Relaxed point defects in Zr6Ga2C (P21/c)

Each is one defect in a periodic cell, named by the atoms that it adds and removes. Nearby atoms may have rearranged, and its site needn't be the most stable one. Unless it was free, the lattice is the bulk crystal's, which may come from another functional.

One interstitial He atom (C6Ga12HeZr36, net moment 4.6 μB), relaxed in r2SCAN with the lattice free:
55
Lattice="-5.8054 7.0703 0.0027 -6.0129 -0.0034 -8.7302 -11.6036 -7.0643 -0.008" pbc="T T T"
Zr -15.703 -5.901 -8.377
Zr -16.778 -2.127 -8.328
Zr -10.995 -2.116 -8.327
Zr -15.661 1.193 -8.341
Zr -9.892 1.19 -8.342
Zr -11.117 4.954 -8.183
Ga -17.162 -4.324 -6.62
Zr -14.009 -3.343 -6.621
Ga -11.375 2.719 -6.567
Ga -17.173 2.758 -6.621
Zr -13.991 3.741 -6.603
Zr -8.196 3.705 -6.582
Ga -20.887 -0.805 -6.55
Ga -15.105 -0.79 -6.525
Ga -9.315 -0.786 -6.524
Zr -18.243 0.205 -6.507
Zr -12.471 0.185 -6.529
Zr -6.694 0.208 -6.537
Zr -15.474 -5.672 -4.851
Zr -16.579 -2.36 -4.775
Zr -10.776 -2.355 -4.779
Zr -15.471 1.431 -4.833
Zr -9.667 1.403 -4.795
Zr -10.781 4.708 -4.77
C -14.619 -3.555 -4.416
C -8.824 -3.538 -4.381
C -8.83 3.512 -4.377
Zr -12.675 -4.709 -4.009
Zr -13.769 -1.429 -3.999
Zr -7.979 -1.427 -3.953
Zr -12.692 2.344 -3.954
Zr -6.858 2.336 -3.974
Zr -7.987 5.626 -3.975
Zr -16.909 -0.123 -2.294
Ga -2.546 0.762 -2.277
Zr -15.272 -3.803 -2.234
Zr -9.484 -3.741 -2.163
Ga -6.278 -2.752 -2.153
Ga -12.13 -2.743 -2.153
Zr -10.957 -0.213 -2.236
Zr -5.184 -0.193 -2.236
Ga -14.221 0.752 -2.246
Ga -8.343 0.783 -2.239
Zr -9.451 3.333 -2.153
Ga -6.3 4.322 -2.149
He -15.268 -2.04 -1.042
Zr -12.487 -4.941 -0.45
Zr -12.465 2.1 -0.457
Zr -7.774 -1.187 -0.423
Zr -13.481 -1.108 -0.362
Zr -6.667 2.122 -0.43
Zr -7.816 5.884 -0.419
C -11.571 0.022 -0.012
C -5.826 0.003 -0.018
C -0.046 0.001 -0.045
